Computed properties of Ag2ZrWO6 (R3)

This crystal was built from Ag2HfTeO6 (R3; itself a constructed crystal) by replacing Te by W, then replacing Hf by Zr.

HSE06: hybrid DFT (VASP), gave the structure
r2SCAN: meta-GGA DFT (VASP), relaxed for itself
CHGNet 0.3.0+D3(BJ): machine-learned potential, relaxed for itself

Computing times, on virtual CPUs of a shared Intel Xeon server
Method | k-points | One run
HSE06 (VASP) | 3×3×3 | 7.8 min on 16 CPUs
r2SCAN (VASP) | 6×6×6 | 4.4 min on 2 CPUs
r2SCAN+rVV10 (VASP) | 6×6×6 | 9.6 min on 1 CPU
M06-HF (VASP) | 3×3×3 | 9.4 min on 12 CPUs
CHGNet 0.3.0+D3(BJ) | n/a | under 1 s on 1 CPU
One run is the wall time to compute the 10-atom cell from scratch, at fixed geometry with those k-points, plus any analysis of its bands, orbitals and charges, which differs between methods. Semilocal runs correct the energies, forces and stresses of HSE06 (VASP) for a coarse k-mesh, and a single run's time leaves them out.

A machine-learned potential finds that this structure, once disturbed, distorts and gains at least 16 meV per atom. Spin-orbit coupling is left out of the properties listed below, though the crystal holds W. The HSE06 k-mesh is coarse, which can put its gap about 0.05 eV off.

The crystal is trigonal (R3). Its primitive cell in extended XYZ format, in Å:
10
Lattice="2.7128 1.5662 5.4761 -2.7128 1.5662 5.4761 0 -3.1325 5.4761" pbc="T T T"
O -1.797 0.324 7.67
O 1.179 1.394 7.67
O 0.618 -1.718 7.67
O 1.697 0.314 9.869
O -0.576 -1.627 9.869
O -1.121 1.312 9.869
Ag 0 0 0.09
Ag 0 0 12.014
W 0 0 3.455
Zr 0 0 8.541

Band gap (eV): HSE06 gives 3.69, r2SCAN gives 2.44
Formation energy (eV/atom): HSE06 gives −1.946, r2SCAN gives −2.074
Volume per atom (Å³): HSE06 gives 13.96, r2SCAN gives 13.70, CHGNet 0.3.0+D3(BJ) gives 13.79
Harmonic-mean electron mass (m_e): r2SCAN gives 1.301

In HSE06 the gap is indirect; the conduction edge is mainly W d and Ag s. M06-HF typically makes a semiconductor's gap 4.5 eV too wide. The hybrid M06-HF in the program VASP disagrees on the band gap, giving 10.70 eV. TASK in the program GPAW has no result, as it didn't converge within the allowed steps.

At 0 K, CHGNet 0.3.0+D3(BJ) finds almost no stiffness against one strain.